Relaxed surfaces of Ni3Sn (P63/mmc)

Miller indices refer to the conventional cell with roughly a = 5.2 Å, c = 4.2 Å. A slab's termination, or an adsorbate's site, needn't be the most stable one. Unless it was free, the lattice is the bulk crystal's, which may come from another functional.

A (0001) slab with H added as an adsorbate (HNi54Sn18), relaxed in r2SCAN with the first 36 atoms held:
73
Lattice="0 9.0852 0 -7.868 4.5426 0 0 0 24.7972" pbc="T T F"
Sn -5.245 3.028 5.713
Sn 0 3.028 5.713
Sn -2.623 7.571 5.713
Ni -1.282 0.74 5.971
Ni -2.623 3.063 5.971
Ni -6.586 5.283 5.971
Ni -3.904 5.283 5.971
Ni -1.341 5.283 5.971
Ni -5.245 7.605 5.971
Ni 0 7.605 5.971
Ni -6.527 9.825 5.971
Ni -3.964 9.825 5.971
Sn -2.623 1.514 8.035
Ni 0 1.461 7.981
Ni -6.603 3.812 7.981
Ni -3.888 3.812 7.981
Ni -1.357 3.812 7.981
Ni -2.623 6.004 7.981
Sn -5.245 6.057 8.035
Sn 0 6.057 8.035
Ni -6.511 8.355 7.981
Ni -3.98 8.355 7.981
Ni -1.265 8.355 7.981
Ni -5.245 10.546 7.981
Ni -1.249 0.721 10.102
Sn -5.245 3.028 10.089
Sn 0 3.028 10.089
Ni -2.623 3.1 10.102
Ni -6.619 5.264 10.102
Ni -3.872 5.264 10.102
Ni -1.374 5.264 10.102
Ni -5.245 7.643 10.102
Sn -2.623 7.571 10.089
Ni 0 7.643 10.102
Ni -6.494 9.806 10.102
Ni -3.996 9.806 10.102
Sn -2.622 1.514 12.215
Ni -6.622 3.823 12.192
Ni -3.869 3.823 12.192
Ni -1.374 3.821 12.193
Ni -7.867 5.985 12.193
Ni -2.623 5.985 12.193
Sn -5.245 6.057 12.215
Sn 0 6.057 12.215
Ni -6.495 8.365 12.193
Ni -3.996 8.365 12.193
Ni -1.249 8.363 12.193
Ni -5.245 10.524 12.192
Ni -1.257 0.725 14.313
Sn -5.245 3.028 14.253
Sn 0 3.028 14.258
Ni -2.63 3.081 14.326
Ni -6.599 5.267 14.326
Ni -3.892 5.267 14.326
Ni -1.366 5.268 14.313
Ni -5.245 7.634 14.313
Sn -2.623 7.571 14.258
Ni -6.507 9.822 14.326
Ni -3.984 9.822 14.326
Ni -7.86 12.166 14.326
Ni -1.351 3.798 16.32
Ni -7.859 6.016 16.32
Ni -2.632 6.016 16.32
Ni -1.272 8.341 16.32
Ni -6.526 8.356 16.32
Ni -3.965 8.356 16.32
Ni -6.553 3.783 16.38
Ni -3.938 3.783 16.38
Ni -5.245 10.604 16.38
Sn -2.606 1.504 16.572
Sn -0.017 6.047 16.572
Sn -5.245 6.077 16.572
H -5.245 3.028 17.165

A (0001) slab with H added as an adsorbate (HNi54Sn18), relaxed in r2SCAN with the first 36 atoms held:
73
Lattice="0 9.0852 0 -7.868 4.5426 0 0 0 24.7972" pbc="T T F"
Sn -5.245 3.028 5.713
Sn 0 3.028 5.713
Sn -2.623 7.571 5.713
Ni -1.282 0.74 5.971
Ni -2.623 3.063 5.971
Ni -6.586 5.283 5.971
Ni -3.904 5.283 5.971
Ni -1.341 5.283 5.971
Ni -5.245 7.605 5.971
Ni 0 7.605 5.971
Ni -6.527 9.825 5.971
Ni -3.964 9.825 5.971
Sn -2.623 1.514 8.035
Ni 0 1.461 7.981
Ni -6.603 3.812 7.981
Ni -3.888 3.812 7.981
Ni -1.357 3.812 7.981
Ni -2.623 6.004 7.981
Sn -5.245 6.057 8.035
Sn 0 6.057 8.035
Ni -6.511 8.355 7.981
Ni -3.98 8.355 7.981
Ni -1.265 8.355 7.981
Ni -5.245 10.546 7.981
Ni -1.249 0.721 10.102
Sn -5.245 3.028 10.089
Sn 0 3.028 10.089
Ni -2.623 3.1 10.102
Ni -6.619 5.264 10.102
Ni -3.872 5.264 10.102
Ni -1.374 5.264 10.102
Ni -5.245 7.643 10.102
Sn -2.623 7.571 10.089
Ni 0 7.643 10.102
Ni -6.494 9.806 10.102
Ni -3.996 9.806 10.102
Ni 0 1.44 12.198
Sn -2.621 1.513 12.209
Ni -6.621 3.823 12.198
Ni -3.871 3.821 12.193
Ni -1.373 3.823 12.193
Ni -2.624 5.985 12.193
Sn -5.247 6.056 12.209
Sn 0 6.059 12.209
Ni -6.495 8.365 12.193
Ni -3.997 8.363 12.193
Ni -1.247 8.365 12.198
Ni -5.244 10.527 12.193
Ni -1.269 0.732 14.327
Sn -5.249 3.03 14.26
Sn 0 3.024 14.26
Ni -2.625 3.08 14.315
Ni -6.599 5.275 14.327
Ni -3.888 5.276 14.315
Ni -1.355 5.272 14.315
Ni -5.243 7.623 14.315
Sn -2.619 7.573 14.26
Ni 0 7.62 14.327
Ni -6.513 9.814 14.315
Ni -3.98 9.818 14.315
Ni -3.914 3.811 16.316
Ni -1.344 3.79 16.316
Ni -2.61 6.026 16.316
Ni -6.524 8.333 16.316
Ni -3.954 8.354 16.316
Ni -5.257 10.569 16.316
Ni 0 1.513 16.381
Ni -6.558 3.786 16.381
Ni -1.31 8.329 16.381
Sn -2.647 1.528 16.591
Sn 0 6.029 16.591
Sn -5.221 6.071 16.591
H 0 0 17.061

A (0001) slab with S added as an adsorbate (Ni54SSn18), relaxed in r2SCAN with the first 36 atoms held:
73
Lattice="0 9.0852 0 -7.868 4.5426 0 0 0 24.7972" pbc="T T F"
Sn -5.245 3.028 5.713
Sn 0 3.028 5.713
Sn -2.623 7.571 5.713
Ni -1.282 0.74 5.971
Ni -2.623 3.063 5.971
Ni -6.586 5.283 5.971
Ni -3.904 5.283 5.971
Ni -1.341 5.283 5.971
Ni -5.245 7.605 5.971
Ni 0 7.605 5.971
Ni -6.527 9.825 5.971
Ni -3.964 9.825 5.971
Sn -2.623 1.514 8.035
Ni 0 1.461 7.981
Ni -6.603 3.812 7.981
Ni -3.888 3.812 7.981
Ni -1.357 3.812 7.981
Ni -2.623 6.004 7.981
Sn -5.245 6.057 8.035
Sn 0 6.057 8.035
Ni -6.511 8.355 7.981
Ni -3.98 8.355 7.981
Ni -1.265 8.355 7.981
Ni -5.245 10.546 7.981
Ni -1.249 0.721 10.102
Sn -5.245 3.028 10.089
Sn 0 3.028 10.089
Ni -2.623 3.1 10.102
Ni -6.619 5.264 10.102
Ni -3.872 5.264 10.102
Ni -1.374 5.264 10.102
Ni -5.245 7.643 10.102
Sn -2.623 7.571 10.089
Ni 0 7.643 10.102
Ni -6.494 9.806 10.102
Ni -3.996 9.806 10.102
Ni 0 1.449 12.201
Ni -6.616 3.822 12.19
Ni -3.873 3.818 12.19
Ni -1.368 3.818 12.201
Ni -2.62 5.987 12.19
Sn -5.244 6.056 12.214
Sn 0 6.059 12.214
Ni -6.5 8.361 12.201
Ni -3.995 8.361 12.19
Ni -1.252 8.365 12.19
Ni -5.247 10.53 12.19
Sn -2.624 10.598 12.214
Ni -1.263 0.746 14.329
Sn -5.245 3.028 14.262
Sn 0 3.028 14.298
Ni -2.608 3.076 14.329
Ni -6.605 5.289 14.329
Ni -3.863 5.259 14.305
Ni -1.345 5.263 14.329
Ni -5.26 7.618 14.329
Sn -2.623 7.571 14.262
Ni 0 7.653 14.305
Ni -6.523 9.806 14.329
Ni -4.005 9.801 14.305
Ni -6.578 3.824 16.324
Ni -3.89 3.785 16.324
Ni -2.6 6.019 16.324
Ni -3.978 8.328 16.324
Ni -1.29 8.366 16.324
Ni -5.268 10.562 16.324
Ni 0 1.487 16.442
Ni -1.335 3.799 16.442
Ni -6.533 8.342 16.442
Sn -5.194 6.027 16.549
Sn 0 6.116 16.549
Sn -2.674 10.57 16.549
S 0 3.028 17.96

A (0001) slab with S added as an adsorbate (Ni54SSn18), relaxed in r2SCAN with the first 36 atoms held:
73
Lattice="0 9.0852 0 -7.868 4.5426 0 0 0 24.7972" pbc="T T F"
Sn -5.245 3.028 5.713
Sn 0 3.028 5.713
Sn -2.623 7.571 5.713
Ni -1.282 0.74 5.971
Ni -2.623 3.063 5.971
Ni -6.586 5.283 5.971
Ni -3.904 5.283 5.971
Ni -1.341 5.283 5.971
Ni -5.245 7.605 5.971
Ni 0 7.605 5.971
Ni -6.527 9.825 5.971
Ni -3.964 9.825 5.971
Sn -2.623 1.514 8.035
Ni 0 1.461 7.981
Ni -6.603 3.812 7.981
Ni -3.888 3.812 7.981
Ni -1.357 3.812 7.981
Ni -2.623 6.004 7.981
Sn -5.245 6.057 8.035
Sn 0 6.057 8.035
Ni -6.511 8.355 7.981
Ni -3.98 8.355 7.981
Ni -1.265 8.355 7.981
Ni -5.245 10.546 7.981
Ni -1.249 0.721 10.102
Sn -5.245 3.028 10.089
Sn 0 3.028 10.089
Ni -2.623 3.1 10.102
Ni -6.619 5.264 10.102
Ni -3.872 5.264 10.102
Ni -1.374 5.264 10.102
Ni -5.245 7.643 10.102
Sn -2.623 7.571 10.089
Ni 0 7.643 10.102
Ni -6.494 9.806 10.102
Ni -3.996 9.806 10.102
Ni 0 1.438 12.209
Sn -2.617 1.511 12.215
Ni -6.623 3.824 12.209
Ni -3.874 3.819 12.19
Ni -1.37 3.821 12.19
Ni -2.624 5.988 12.19
Sn -5.251 6.053 12.215
Sn 0 6.063 12.215
Ni -6.498 8.364 12.19
Ni -3.994 8.361 12.19
Ni -1.245 8.366 12.209
Ni -5.244 10.531 12.19
Sn -5.252 3.032 14.261
Sn 0 3.02 14.261
Ni -2.632 3.087 14.306
Ni -3.879 5.279 14.306
Ni -1.357 5.262 14.306
Ni -5.236 7.629 14.306
Sn -2.616 7.575 14.261
Ni -6.511 9.805 14.306
Ni -3.989 9.822 14.306
Ni -1.264 0.73 14.366
Ni -6.604 5.272 14.366
Ni 0 7.626 14.366
Ni -3.922 3.833 16.32
Ni -1.358 3.772 16.32
Ni -2.588 6.023 16.32
Ni -6.51 8.315 16.32
Ni -3.946 8.375 16.32
Ni -5.28 10.566 16.32
Ni 0 1.528 16.452
Ni -6.544 3.778 16.452
Ni -1.324 8.321 16.452
Sn -2.691 1.554 16.557
Sn 0 5.978 16.557
Sn -5.177 6.096 16.557
S 0 0 17.941
